Relaxed structures: amorphous SiO2/HfO2 with an oxide layer of 50% Li and 50% Zr

Each slab has the added oxide between SiO2 below and HfO2 above. Learned potentials melted, quenched and relaxed it. DFT then relaxed only its middle, for up to 12 steps.

A slab (Hf24Li4O106Si24Zr4), relaxed in r2SCAN:
162
Lattice="10.5 0 0 0 10.5 0 0 0 28" pbc="T T F"
O 8.869 8.301 5.234
O 10.175 5.834 5.355
O 0.759 0.532 5.491
O 0.396 3.266 5.537
O 6.502 7.397 5.481
O 6.655 10.052 5.484
O 6.299 2.237 5.62
O 8.28 4 5.635
O 0.887 8.255 5.796
Si 10.03 7.358 5.922
Si 7.415 8.677 5.878
Si 9.808 4.388 6.029
O 5.803 4.938 6.033
Si 6.811 3.659 6.227
Si 0.844 1.93 6.342
Si 6.358 0.833 6.465
Si 0.954 9.727 6.477
Si 6.037 6.415 6.676
O 2.39 1.992 6.905
O 2.43 9.941 7.145
O 4.859 0.7 7.181
O 4.779 7.23 7.318
O 7.738 0.859 7.364
O 10.222 1.77 7.541
O 9.678 7.114 7.485
O 7.6 8.695 7.52
O 10.159 9.803 7.499
Si 3.263 0.778 7.615
O 9.866 4.404 7.644
O 6.827 3.411 7.823
O 7.197 6.24 7.835
Si 9.21 0.554 8.011
Si 8.287 7.394 8.253
O 2.878 5.903 8.385
O 4.265 3.652 8.642
Si 3.914 7.117 8.661
O 1.553 3.636 8.883
Si 2.925 4.43 9.084
Si 0.123 4.454 9.062
O 3.361 0.678 9.215
Si 5.851 3.457 9.159
O 3.068 8.441 9.181
O 9.182 0.202 9.604
O 0.497 5.785 9.84
O 8.073 7.515 9.831
O 9.586 3.65 10.038
O 4.774 6.791 9.992
Si 2.827 9.861 10.006
O 6.322 2.201 10.103
O 1.233 10.118 10.09
O 5.942 4.624 10.329
Li 1.308 7.395 10.264
Si 10.234 9.97 10.644
O 3.243 4.705 10.666
O 10.181 8.306 10.78
Si 4.692 5.474 10.938
Si 8.878 7.401 11.23
Si 9.219 4.241 11.486
Li 1.48 5.352 11.45
O 3.459 9.863 11.473
O 8.87 5.83 11.639
Si 6.792 2.269 11.683
O 8.007 3.322 12.002
O 2.172 7.084 11.989
O 9.902 0.016 12.103
O 7.203 0.813 12.242
O 0.101 4.138 12.41
O 4.537 5.807 12.497
O 5.527 2.806 12.575
O 8.334 8.152 12.565
Si 3.326 6.803 13.033
Hf 8.313 10.057 13.262
Zr 3.273 10.065 13.424
O 1.808 0.893 13.501
O 4.224 8.097 13.552
Si 0.182 4.282 14.046
O 4.59 0.887 14.138
Si 5.162 2.456 14.109
O 6.679 6.374 14.144
O 10.281 5.822 14.416
O 2.622 6.269 14.428
O 1.581 3.707 14.635
O 6.798 9.434 14.562
O 9.695 3.159 14.698
O 9.509 0.217 14.812
Zr 0.501 1.534 14.764
O 4.288 3.609 14.802
Zr 8.374 6.659 14.97
O 6.43 2.18 15.102
O 2.286 9.145 15.051
Hf 5.472 7.581 15.195
O 9.712 8.198 15.35
Hf 1.136 7.471 15.424
Hf 6.084 0.304 15.861
Zr 2.979 4.562 16.062
O 4.739 9.226 16.157
Li 5.915 3.78 16.368
O 4.386 6.304 16.391
O 7.081 7.421 16.479
O 0.978 0.75 16.612
O 8.64 5.449 16.612
O 1.294 5.935 16.681
O 7.87 0.37 16.872
O 4.349 1.006 16.858
Hf 9.716 9.716 16.891
Hf 2.94 9.852 17.055
O 1.042 8.669 17.163
O 1.488 3.415 17.342
Hf 10.315 4.666 17.412
O 4.128 3.786 17.502
O 6.541 2.938 17.923
O 8.884 8.475 18.113
O 9.59 2.956 18.197
Hf 8.012 6.763 18.266
O 3.408 8.466 18.319
Hf 7.929 1.664 18.435
Hf 0.904 1.808 18.403
Hf 4.728 2.119 18.442
Hf 4.313 6.716 18.426
Li 1.444 7.42 18.714
O 9.835 0.47 18.753
O 2.677 0.782 18.771
O 2.76 5.777 18.948
O 9.738 5.769 18.906
O 6.219 6.047 18.877
O 6.196 0.651 18.959
O 0.987 1.794 20.535
O 4.491 1.79 20.534
O 7.995 1.793 20.539
O 0.991 7.045 20.547
O 4.493 7.04 20.544
O 7.998 7.042 20.543
O 0.994 4.518 20.743
O 4.49 4.514 20.733
O 7.995 4.516 20.738
O 0.995 9.765 20.735
O 4.496 9.763 20.729
O 7.999 9.765 20.733
Hf 2.745 0.38 21.015
Hf 6.247 0.381 21.018
Hf 9.746 0.384 21.021
Hf 2.743 5.632 21.03
Hf 6.243 5.631 21.024
Hf 9.745 5.634 21.031
Hf 0.992 3.042 22.125
Hf 4.491 3.042 22.12
Hf 7.993 3.045 22.125
Hf 0.995 8.299 22.13
Hf 4.496 8.296 22.125
Hf 7.997 8.297 22.125
O 2.741 1.749 22.486
O 6.242 1.749 22.491
O 9.743 1.752 22.495
O 6.239 4.191 22.548
O 2.745 7.003 22.501
O 6.248 7.001 22.495
O 9.744 7.004 22.505
O 2.748 9.446 22.548
O 6.246 9.443 22.546
O 2.745 4.191 22.558
O 9.742 4.193 22.557
O 9.746 9.448 22.553

A slab (Hf24Li4O106Si24Zr4), relaxed in r2SCAN:
162
Lattice="10.5 0 0 0 10.5 0 0 0 28" pbc="T T F"
O 4.819 0.511 5.022
O 2.461 5.691 5.186
O 5.513 8.206 5.174
O 7.657 6.452 5.327
O 1.726 8.403 5.289
O 7.354 10.024 5.29
O 10.147 10.12 5.263
O 2.208 0.648 5.35
O 3.628 3.132 5.377
O 5.112 5.533 5.363
O 10.402 6.494 5.556
Si 5.764 9.775 5.618
Si 3.611 1.467 5.699
Si 3.704 4.766 5.789
Si 6.106 6.777 5.766
Si 1.471 6.856 5.824
Si 1.202 9.896 5.769
Si 8.765 9.824 6.107
Si 8.962 6.721 6.298
O 8.879 8.307 6.703
O 5.441 9.821 7.225
O 8.666 0.412 7.297
O 3.866 1.414 7.299
O 8.414 3.063 7.444
O 3.632 4.993 7.409
O 1.766 6.825 7.433
O 6.324 6.992 7.372
O 1.096 9.805 7.373
O 8.94 5.704 7.578
Si 5.03 0.634 8.116
Si 7.987 1.631 8.093
O 6.371 1.542 8.166
Si 3.048 6.274 8.254
Si 8.961 4.293 8.374
O 1.119 1.498 8.488
O 4.09 7.516 8.453
O 0.04 3.918 8.735
Si 5.669 7.386 8.787
Si 1.133 10.414 8.84
Si 1.024 2.817 9.406
O 4.604 0.487 9.636
O 8.48 1.55 9.628
O 2.542 3.224 9.604
O 7.848 4.327 9.584
O 2.368 9.721 9.622
O 5.979 6.143 9.721
O 6.226 8.61 9.714
O 2.928 5.698 9.786
O 10.374 10.239 9.876
O 5.041 3.93 10.314
Si 6.462 4.77 10.356
Si 3.419 4.281 10.494
Si 9.668 1.034 10.554
Si 3.512 10.314 10.61
O 0.233 2.288 10.768
Si 5.947 8.816 11.325
O 4.363 9.218 11.457
O 2.788 0.86 11.584
O 6.949 5.023 11.876
O 6.908 9.981 11.912
O 2.94 4.053 12.006
O 9.185 0.825 12.067
O 6.16 7.518 12.248
Li 10.148 2.613 12.719
O 9.146 8.869 12.854
Si 8.246 10.192 12.852
Si 6.617 6.165 13.006
Zr 3.196 2.106 13.148
Li 1.533 10.184 13.167
Li 1.507 4.645 13.336
O 10.363 5.63 13.517
O 4.955 2.905 13.602
O 1.426 2.69 13.819
O 5.357 5.583 13.866
Zr 10.252 7.562 13.906
O 7.887 6.368 13.967
O 1.509 8.425 14.059
O 3.257 0.348 14.184
O 7.876 0.299 14.274
O 9.153 2.822 14.332
Si 5.377 4.12 14.582
Li 5.062 10.055 14.666
O 6.95 3.833 15.009
Hf 8.942 4.85 14.954
O 0.749 0.303 15.148
Zr 7.469 1.872 15.535
Hf 0.303 2.168 15.49
Hf 2.383 9.628 15.594
O 5.701 0.899 15.742
O 0.204 4.306 15.747
O 9.85 7.356 15.82
O 4.466 4.066 15.9
O 4.309 8.728 15.93
O 9.082 2.293 16.876
O 8.589 5.212 17
O 2.968 0.184 17.25
O 1.159 8.679 17.195
O 1.198 2.582 17.3
Si 10.45 7.558 17.321
O 6.672 9.396 17.409
O 6.615 2.373 17.476
O 6.004 5.858 17.52
Zr 5.206 7.828 17.518
Hf 5.16 0.469 17.636
Hf 10.295 4.141 17.735
O 0.607 6.079 17.747
Hf 5.14 3.922 17.787
O 3.436 7.149 18.141
O 9.198 7.855 18.334
O 4.273 2.096 18.447
O 3.445 4.371 18.66
Hf 7.6 5.718 18.809
O 4.428 9.357 18.758
O 9.032 0.471 18.927
Hf 2.364 2.367 18.902
Hf 2.411 9.34 18.869
Hf 7.98 2.126 18.979
Hf 2.222 5.934 19.033
Hf 7.894 9.36 18.992
O 8.903 3.977 19.179
O 6.495 0.6 19.427
O 1.112 4.065 19.425
O 6.396 4.17 19.439
O 6.679 7.55 19.392
O 1.539 0.589 19.47
O 1.321 7.715 19.571
O 2.457 2.35 21.09
O 7.71 2.351 21.108
O 2.452 5.849 21.09
O 7.705 5.854 21.107
O 2.458 9.363 21.091
O 7.713 9.36 21.108
O 5.184 2.353 21.3
O 10.427 2.35 21.294
O 10.425 5.849 21.291
O 5.179 5.854 21.294
O 5.185 9.355 21.299
O 10.43 9.352 21.296
Hf 1.045 0.603 21.576
Hf 6.299 0.604 21.593
Hf 1.041 4.101 21.574
Hf 6.295 4.103 21.59
Hf 1.039 7.601 21.572
Hf 6.294 7.604 21.591
Hf 8.961 2.348 22.691
Hf 3.704 2.352 22.681
Hf 8.959 5.849 22.69
Hf 3.703 5.852 22.678
Hf 3.707 9.355 22.679
Hf 8.964 9.351 22.691
O 2.41 4.104 23.047
O 2.41 7.604 23.042
O 2.413 0.607 23.052
O 4.853 0.603 23.113
O 7.668 0.603 23.07
O 10.111 0.6 23.111
O 4.85 4.105 23.108
O 7.663 4.102 23.064
O 10.106 4.099 23.109
O 4.849 7.603 23.11
O 7.664 7.603 23.064
O 10.107 7.597 23.106

A slab (Hf24Li4O106Si24Zr4), relaxed in r2SCAN:
162
Lattice="10.5 0 0 0 10.5 0 0 0 28" pbc="T T F"
O 3.032 5.545 5.139
O 3.666 2.724 5.215
O 1.016 7.548 5.173
O 8.821 7.913 5.44
O 10.329 9.98 5.364
O 4.324 0.111 5.6
O 6.169 8.656 5.564
O 1.853 0.997 5.747
O 6.963 6.157 5.803
Si 2.386 6.914 5.82
O 3.54 8.05 5.801
Si 10.304 8.427 5.842
O 9.912 2.078 5.86
Si 3.625 4.202 5.905
Si 3.38 1.358 6.067
Si 7.364 7.682 6.107
Si 4.714 9.126 6.145
Si 0.332 0.782 6.182
O 7.902 3.769 6.292
O 5.187 4.408 6.272
O 10.488 4.592 6.584
Si 6.7 4.818 6.649
Si 9.413 3.357 6.727
O 2.556 3.998 7.128
O 1.871 6.428 7.304
Si 1.29 4.928 7.54
O 10.494 8.426 7.472
O 3.558 1.579 7.674
O 7.48 7.823 7.707
O 4.841 9.188 7.746
O 0.295 0.471 7.786
O 9.469 2.91 8.288
O 6.757 5.049 8.261
Si 10.331 9.633 8.561
O 4.723 3.605 8.888
Si 4.208 2.071 9.075
O 0.933 4.436 9.053
Si 7.77 8.452 9.127
O 8.815 9.682 9.051
Si 5.088 9.629 9.273
O 5.202 0.768 9.388
Si 5.775 4.682 9.532
Si 10.114 3.656 9.64
O 6.53 9.167 9.799
O 0.809 9.31 9.79
O 4.864 6.015 9.932
O 8.229 7.173 9.96
O 4.108 8.684 10.168
O 3.412 2.087 10.499
O 9.476 4.922 10.507
O 10.253 2.448 10.737
O 6.579 3.919 10.661
Si 4.447 7.258 10.926
Li 6.676 2.011 11.019
Si 9.129 6.426 11.046
Si 0.348 9.105 11.328
O 10.217 7.571 11.457
O 9.853 10.375 11.624
O 5.781 7.464 11.822
O 3.228 6.961 11.931
Si 9.753 1.458 11.966
Si 4 2.187 12.033
Li 7.646 4.107 12.077
O 8.1 6.083 12.29
O 1.607 9.153 12.306
O 5.439 1.547 12.378
O 8.234 1.881 12.362
Li 2.807 5.199 12.425
O 3.976 3.742 12.53
Si 6.967 7.168 12.821
O 2.8 1.499 12.933
O 7.718 8.515 13.215
O 0.184 1.685 13.291
O 1.159 5.891 13.253
Hf 2.069 7.716 13.538
O 6.649 3.735 13.77
Si 1.64 1.981 13.94
Hf 7.118 1.611 14.114
O 6.383 6.466 14.174
O 9.634 4.47 14.305
O 1.656 3.544 14.418
Zr 4.734 3.929 14.437
O 3.593 5.678 14.431
Si 0.684 4.917 14.46
O 8.655 0.2 14.688
O 0.451 8.599 14.688
O 3.581 8.55 14.739
O 6.117 10.359 14.673
O 4.599 2.025 15.018
Zr 7.842 4.944 15.106
O 1.771 0.953 15.203
Hf 7.657 8.9 15.151
Zr 4.259 0.063 15.335
O 8.646 6.975 15.457
Zr 4.732 6.834 15.556
O 7.806 2.638 15.723
Hf 10.495 10.467 15.662
O 0.891 5.806 15.817
O 5.648 4.956 16.076
Hf 10.378 7.439 16.405
O 6.103 8.228 16.366
O 9.013 9.185 16.723
O 1.201 9.35 16.923
O 8.379 4.755 16.981
O 4.829 10.333 17.196
O 9.763 1.141 17.328
O 4.238 6.637 17.497
O 5.218 2.832 17.675
Hf 8.465 2.789 17.727
O 9.958 6.889 18.243
Hf 5.194 4.753 18.322
Hf 5.386 8.151 18.311
O 7.337 1.266 18.503
Hf 8.689 10.216 18.536
O 3.048 1.183 18.644
O 6.595 6.512 18.635
Hf 1.93 10.082 18.639
Hf 5.039 1.251 18.665
Hf 8.505 5.691 18.75
Li 1.668 4.699 18.827
O 9.873 3.877 18.875
O 6.991 9.159 19.035
O 7.07 3.966 19.061
O 3.487 4.214 19.093
O 3.496 8.905 19.055
O 10.464 9.546 19.165
O 1.668 5.205 20.702
O 5.177 5.205 20.698
O 8.673 5.204 20.702
O 1.671 10.458 20.702
O 5.178 10.46 20.697
O 8.681 10.454 20.706
O 1.672 2.681 20.891
O 5.175 2.684 20.891
O 8.672 2.677 20.891
O 1.676 7.933 20.893
O 5.18 7.935 20.882
O 8.682 7.93 20.893
Hf 3.422 3.801 21.184
Hf 6.926 3.801 21.185
Hf 10.421 3.8 21.184
Hf 3.429 9.053 21.18
Hf 6.932 9.053 21.18
Hf 10.429 9.053 21.191
Hf 1.674 1.216 22.283
Hf 5.176 1.218 22.28
Hf 8.674 1.216 22.286
Hf 1.673 6.467 22.282
Hf 5.176 6.47 22.275
Hf 8.675 6.465 22.284
O 3.423 5.181 22.648
O 3.43 10.428 22.648
O 6.926 10.429 22.649
O 3.423 2.369 22.711
O 6.924 2.37 22.715
O 10.422 2.368 22.711
O 6.926 5.179 22.654
O 10.423 5.176 22.654
O 3.429 7.62 22.705
O 6.924 7.62 22.706
O 10.426 7.618 22.718
O 10.429 10.428 22.663

A slab (Hf24Li4O106Si24Zr4), relaxed in r2SCAN:
162
Lattice="10.5 0 0 0 10.5 0 0 0 28" pbc="T T F"
O 9.397 2.346 5.039
O 8.346 4.826 5.046
O 0.727 4.237 5.072
Si 9.644 3.925 5.441
O 1.41 1.772 5.509
O 10.32 10.194 5.53
O 3.377 3.662 5.716
O 6.551 6.678 5.652
Si 10.37 1.303 5.825
Si 1.814 3.294 5.919
O 2.364 9.515 6.034
Si 7.235 5.285 6.162
O 6.019 4.172 6.307
O 4.699 8.564 6.258
Si 0.819 9.331 6.484
O 4.219 6.012 6.577
Si 5.361 7.169 6.644
Si 4.443 4.417 6.7
O 0.429 7.787 6.813
O 9.6 4.135 7.028
Si 3.451 9.07 7.162
O 9.992 1.498 7.406
O 1.483 3.366 7.517
O 7.773 5.666 7.672
O 2.749 7.837 8
O 0.869 9.965 7.985
Si 0.24 4.218 8.146
O 4.112 3.984 8.225
Si 1.226 7.245 8.161
O 5.928 7.349 8.172
O 4.053 10.207 8.165
O 0.948 5.666 8.258
Si 10.428 0.563 8.66
Si 7.184 6.631 8.871
O 3.377 1.8 9.349
O 9.195 10.233 9.281
Si 4.409 0.589 9.416
O 5.91 1.222 9.42
O 10.151 3.67 9.515
O 8.161 7.787 9.515
Si 3.537 3.37 9.619
O 0.935 7.688 9.72
O 0.721 1.333 9.829
O 6.692 5.651 10.06
O 2.06 3.69 10.295
Si 8.509 9.199 10.335
Si 0.705 2.824 10.416
O 4.191 10.183 10.732
Si 6.797 1.111 10.78
O 8.148 2.037 10.808
O 7.188 10.038 10.829
O 4.492 3.672 10.872
Si 1.776 7.458 11.131
O 3.041 6.556 11.272
O 8.62 4.627 11.497
Si 7.174 5.454 11.594
Li 9.341 6.836 11.607
O 9.383 8.841 11.629
O 2.046 9.034 11.782
O 10.481 2.809 11.894
Si 8.813 3.079 11.885
O 5.858 1.742 11.983
Si 3.231 10.166 12.016
O 0.637 6.987 12.239
O 2.508 1.068 12.285
Si 5.171 3.209 12.269
O 7.531 6.765 12.354
O 6.259 4.417 12.463
Li 2.696 5.298 12.633
O 8.222 2.74 13.338
Hf 0.241 8.681 13.291
O 4.218 9.745 13.283
O 10.424 0.242 13.36
Li 7.503 8.135 13.485
O 7.11 10.197 13.496
O 4.261 3.199 13.591
Zr 1.395 1.793 13.806
Zr 8.694 0.862 14.135
O 1.703 3.783 14.219
Si 5.675 9.846 14.156
Li 7.281 4.481 14.269
O 3.309 5.881 14.474
O 9.282 7.975 14.48
O 5.676 8.254 14.524
O 1.831 8.533 14.488
Zr 3.618 7.776 14.707
O 10.129 2.317 14.991
O 9.11 5.455 15.158
O 2.346 0.971 15.25
O 5.748 4.881 15.336
O 5.5 0.345 15.407
Hf 3.681 4.088 15.364
Zr 0.1 4.096 15.624
Si 9.166 6.975 15.769
O 8.887 10.428 15.777
O 1.766 3.735 16.746
O 0.008 7.119 16.689
O 7.787 7.289 16.677
O 4.208 7.625 16.663
Hf 5.808 6.091 16.841
O 4.141 2.37 16.867
O 7.603 2.113 16.985
Hf 2.486 0.766 17.209
Hf 5.812 1.032 17.259
O 4.142 5.022 17.267
O 0.566 1.343 17.469
Hf 9.156 0.667 17.551
O 9.676 4.046 17.574
O 2.001 9.365 17.724
O 7.178 10.183 18.032
O 4.308 10.368 18.015
O 6.751 5.007 18.176
Hf 0.56 7.994 18.416
O 9.608 9.443 18.406
Hf 7.758 3.401 18.532
Hf 3.874 8.455 18.475
Hf 0.77 3.225 18.568
Hf 3.859 3.568 18.636
Hf 7.765 8.323 18.559
O 5.82 7.559 18.823
O 2.514 1.93 18.976
O 5.877 2.322 18.973
O 9.301 2.065 19.136
O 9.313 7.086 19.127
O 2.356 7.262 19.086
O 2.223 4.452 19.177
O 0.609 3.202 20.694
O 4.115 3.198 20.691
O 7.615 3.2 20.692
O 4.114 8.45 20.704
O 0.607 8.454 20.706
O 7.615 8.452 20.705
O 0.616 0.674 20.892
O 4.116 0.671 20.889
O 7.617 0.672 20.892
O 0.617 5.927 20.899
O 4.117 5.925 20.895
O 7.618 5.925 20.897
Hf 2.366 1.788 21.175
Hf 5.868 1.786 21.175
Hf 9.366 1.79 21.177
Hf 2.366 7.04 21.189
Hf 5.869 7.038 21.189
Hf 9.366 7.043 21.192
Hf 4.117 4.449 22.278
Hf 7.618 4.449 22.28
Hf 0.617 4.451 22.281
Hf 0.615 9.707 22.288
Hf 4.116 9.705 22.284
Hf 7.616 9.704 22.286
O 2.365 3.157 22.646
O 5.866 3.156 22.647
O 2.367 0.352 22.706
O 5.865 0.352 22.707
O 9.367 0.354 22.709
O 9.365 3.157 22.652
O 2.37 5.597 22.712
O 5.867 5.596 22.71
O 9.368 5.598 22.713
O 2.364 8.411 22.659
O 5.865 8.409 22.66
O 9.364 8.411 22.667

A slab (Hf24Li4O106Si24Zr4), relaxed in r2SCAN:
162
Lattice="10.5 0 0 0 10.5 0 0 0 28" pbc="T T F"
O 9.19 0.723 5.042
O 6.332 1.3 5.022
O 3.861 0.31 5.185
O 1.359 10.039 5.268
O 3.289 8.157 5.449
O 3.444 5.372 5.601
Si 7.74 1.018 5.796
Si 2.856 9.693 5.831
Si 10.483 0.13 5.913
Si 4.929 1.329 5.875
O 4.402 2.863 5.955
Si 3.821 6.833 6.228
O 5.456 6.79 6.245
O 7.414 4.981 6.515
O 1.947 3.514 6.601
Si 3.469 4.04 6.551
O 8.003 7.577 6.611
O 7.447 10.14 6.578
O 9.841 3.925 6.749
O 0.426 1.409 6.784
O 7.867 2.301 6.783
O 9.927 9.384 6.787
Si 6.879 6.454 6.939
Si 0.567 2.962 7.175
Si 8.284 3.799 7.21
Si 8.409 9.022 7.216
O 5.157 0.792 7.409
O 3.045 9.826 7.461
O 3.082 6.84 7.706
O 3.98 4.497 8.056
O 5.314 8.679 8.229
Si 4.472 10.071 8.235
O 6.716 6.516 8.559
O 0.556 2.949 8.793
O 8.104 3.951 8.802
O 8.279 9.181 8.808
Si 3.467 5.782 8.919
O 8.897 1.388 9.198
Li 6.925 2.044 9.388
Si 5.765 7.553 9.356
O 0.3 9.927 9.433
Si 9.506 2.893 9.486
Si 9.303 10.255 9.611
O 4.085 0.106 9.72
O 4.488 6.665 9.819
O 2.433 5.084 9.951
Li 1.55 9.125 10.321
O 2.661 2.334 10.421
O 6.442 8.238 10.634
Si 3.335 0.945 10.935
O 9.544 3.291 11.024
Si 2.885 3.869 10.995
O 8.733 10.206 11.12
O 6.847 1.72 11.216
O 4.454 3.951 11.304
O 2.202 10.437 11.565
Si 7.806 0.682 11.99
O 4.37 1.259 12.122
Si 6.306 8.55 12.213
O 1.937 4.097 12.289
Si 8.944 3.214 12.565
Zr 5.654 2.99 12.665
O 7.54 3.989 12.717
O 4.801 8.823 12.651
O 6.918 10.04 12.789
O 8.735 1.622 12.945
O 1.822 8.288 12.886
O 7.167 7.483 13.084
Si 1.816 9.928 13.104
O 10.101 3.828 13.497
Li 6.719 5.58 13.488
O 0.427 0.041 13.613
Si 1.122 4.373 13.647
Zr 4.855 0.019 13.892
O 0.89 5.994 13.936
O 5.103 4.473 13.95
Si 1.995 7.229 14.129
O 5.743 1.751 14.208
O 2.919 10.434 14.154
O 3.385 6.432 14.261
O 1.85 3.727 14.919
Si 4.553 5.571 15.008
Zr 7.163 8.079 15.073
O 5.828 6.537 15.207
Hf 10.062 0.451 15.348
O 1.604 8.039 15.437
O 5.618 9.283 15.378
O 8.801 9.304 15.398
O 9.017 2.028 15.687
Li 0.119 6.142 15.759
O 4.118 4.851 16.435
O 0.788 1.671 16.775
O 7.736 7.143 16.809
Hf 1.887 3.341 16.882
O 0.003 4.422 16.941
O 7.141 4.52 16.983
O 0.175 9.838 17.021
O 3.673 2.31 17.093
O 3.472 9.974 17.082
O 6.935 1.999 17.226
Hf 8.727 3.294 17.223
O 3.628 7.432 17.169
O 0.084 7.222 17.295
Hf 5.434 3.368 17.434
Hf 1.902 8.582 17.404
Zr 5.147 8.873 17.446
O 7.118 9.534 17.46
Hf 9.001 8.668 17.557
O 2.075 4.855 18.342
Hf 7.228 6.001 18.532
Hf 0.27 0.799 18.636
Hf 3.519 0.9 18.614
Hf 3.71 6.052 18.6
Hf 7.135 0.665 18.681
Hf 0.189 5.79 18.651
O 5.384 4.886 18.793
O 8.876 4.87 18.828
O 9.002 2.181 18.912
O 1.854 10.089 18.936
O 9.008 10.189 18.911
O 5.244 10.254 18.904
O 5.497 7.425 18.963
O 1.843 2.211 19.055
O 5.293 2.227 19.122
O 1.924 7.324 19.086
O 8.786 7.407 19.142
O 0.144 1.027 20.728
O 3.64 1.028 20.73
O 7.142 1.027 20.729
O 0.144 6.278 20.732
O 3.641 6.277 20.733
O 7.139 6.279 20.733
O 0.141 3.549 20.921
O 3.642 3.55 20.926
O 7.142 3.55 20.924
O 0.141 8.799 20.924
O 3.644 8.802 20.922
O 7.14 8.799 20.927
Hf 1.891 2.431 21.214
Hf 5.391 2.432 21.214
Hf 8.891 2.431 21.213
Hf 1.892 7.682 21.216
Hf 5.39 7.68 21.219
Hf 8.891 7.681 21.218
Hf 0.142 5.015 22.311
Hf 3.641 5.016 22.314
Hf 7.142 5.015 22.312
Hf 0.142 10.266 22.31
Hf 3.643 10.266 22.311
Hf 7.142 10.265 22.312
O 5.392 1.05 22.681
O 1.89 1.055 22.686
O 8.891 1.051 22.682
O 1.889 3.864 22.74
O 5.393 3.86 22.743
O 8.892 3.862 22.741
O 1.891 6.306 22.689
O 5.388 6.301 22.689
O 8.892 6.302 22.686
O 1.893 9.116 22.739
O 5.391 9.11 22.748
O 8.892 9.112 22.744

A slab (Hf24Li4O106Si24Zr4), relaxed in r2SCAN:
162
Lattice="10.5 0 0 0 10.5 0 0 0 28" pbc="T T F"
O 3.067 4.83 5.132
O 4.667 7.1 5.2
O 5.625 4.54 5.252
O 2.52 8.545 5.327
O 5.421 1.825 5.513
O 1.335 2.779 5.542
Si 4.436 5.567 5.646
O 4.965 9.688 5.645
O 0.708 10.421 5.585
O 0.04 7.7 5.662
O 9.241 5.176 5.773
Si 4.02 8.399 5.936
O 3.071 0.876 6.033
O 7.597 3.036 6.011
Si 1.106 8.886 6.045
Si 1.522 1.25 6.147
Si 5.995 3.208 6.117
Si 2.011 4.146 6.174
Si 4.64 0.647 6.279
Si 10.241 6.297 6.44
O 1.077 5.396 6.628
Si 8.636 4.002 6.742
O 4.352 5.691 7.267
O 9.753 3.099 7.483
O 2.792 3.655 7.527
O 5.402 3.393 7.641
O 3.855 8.33 7.566
O 1.115 1.322 7.692
O 1.316 8.785 7.671
O 5.012 0.699 7.863
O 7.817 4.798 7.898
O 9.558 6.74 7.859
Si 4.153 4.334 8.126
Si 10.461 2.067 8.501
Si 2.661 8.774 8.589
Si 8.626 5.834 8.828
O 9.626 0.849 9.123
O 5.817 9.049 9.169
Si 4.885 10.374 9.228
O 7.503 6.875 9.361
O 3.291 10.029 9.4
O 0.575 3.087 9.626
O 4.033 4.505 9.718
O 2.313 7.707 9.752
O 9.355 5.061 10.031
Si 6.99 8.267 9.965
O 8.215 9.31 10.049
Si 8.88 0.23 10.406
O 5.284 0.755 10.508
Si 0.198 4.335 10.609
O 6.059 3.292 10.738
O 7.831 1.377 10.78
O 1.251 5.583 10.754
Si 1.563 7.144 11.071
Si 6.346 1.776 11.209
Si 4.704 4.093 11.155
O 6.346 7.894 11.392
O 0.259 8.037 11.486
O 9.846 10.454 11.672
O 5.154 5.474 11.899
O 3.805 3.146 12.128
O 0.057 3.67 12.062
O 2.505 7.39 12.355
Li 3.838 8.982 12.382
Si 5.874 6.802 12.483
Si 10.134 9.106 12.541
O 6.205 1.662 12.794
O 8.801 8.414 13.142
O 4.797 7.605 13.346
O 7.137 6.417 13.439
Zr 1.173 3.362 13.692
O 4.089 10.31 13.678
Zr 4.393 1.906 13.775
O 0.486 9.652 13.84
O 2.172 4.97 13.953
Li 7.489 1.48 14.189
Zr 3.074 6.717 14.173
Si 7.977 7.61 14.298
O 2.333 1.976 14.726
O 9.269 0.94 14.811
O 4.792 3.422 14.939
O 6.836 8.564 14.947
O 10.356 3.67 15.04
Li 7.501 5.055 14.958
Li 0.11 5.694 15.163
Hf 5.095 9.621 15.226
Si 10.175 10.156 15.192
O 5.686 1.069 15.34
O 7.696 3.179 15.287
O 8.806 6.581 15.273
O 1.64 7.255 15.379
O 4.169 7.801 15.728
O 9.414 8.915 15.821
Hf 9.249 2.441 16.304
Hf 6.032 2.892 16.385
O 0.507 0.29 16.519
O 3.524 0.003 16.608
O 6.345 5.098 16.57
Hf 2.234 1.606 16.73
O 3.741 5.635 16.995
O 0.31 5.835 17.048
O 7.576 1.38 17.117
Zr 5.415 7.047 17.174
Hf 9.325 7.412 17.204
Hf 2.155 6.958 17.308
O 5.816 9.217 17.438
O 0.67 2.803 17.505
O 3.544 2.803 17.537
O 7.419 6.977 17.652
O 8.807 3.806 17.808
O 0.73 8.234 18.021
O 3.618 8.015 18.296
O 5.878 3.495 18.425
O 8.857 9.036 18.37
Hf 7.355 10.433 18.415
Hf 0.166 4.518 18.518
Hf 7.319 5.038 18.452
Hf 4.006 9.938 18.477
Hf 4.027 4.424 18.567
Hf 0.172 10.07 18.564
O 2.103 0.464 18.836
O 2.06 5.5 18.954
O 5.453 5.987 19.039
O 5.545 0.633 19.09
O 9.187 0.865 19.079
O 9.198 5.953 19.068
O 0.337 4.711 20.672
O 3.835 4.71 20.673
O 7.334 4.71 20.672
O 0.336 9.961 20.67
O 3.835 9.96 20.671
O 7.336 9.961 20.669
O 0.338 1.988 20.865
O 3.837 1.987 20.866
O 7.336 1.987 20.864
O 0.337 7.238 20.866
O 3.836 7.236 20.868
O 7.337 7.237 20.864
Hf 2.086 0.875 21.155
Hf 5.586 0.874 21.154
Hf 9.087 0.875 21.154
Hf 2.086 6.124 21.157
Hf 5.586 6.123 21.157
Hf 9.087 6.124 21.156
Hf 0.337 3.459 22.255
Hf 3.837 3.459 22.256
Hf 7.337 3.459 22.255
Hf 0.337 8.711 22.255
Hf 3.837 8.71 22.256
Hf 7.337 8.71 22.253
O 2.084 4.754 22.632
O 5.586 4.755 22.631
O 9.086 4.753 22.628
O 2.084 10.005 22.629
O 5.587 10.005 22.628
O 9.085 10.004 22.626
O 2.087 2.312 22.68
O 5.586 2.314 22.679
O 9.086 2.312 22.678
O 2.086 7.563 22.681
O 5.588 7.565 22.679
O 9.087 7.563 22.68
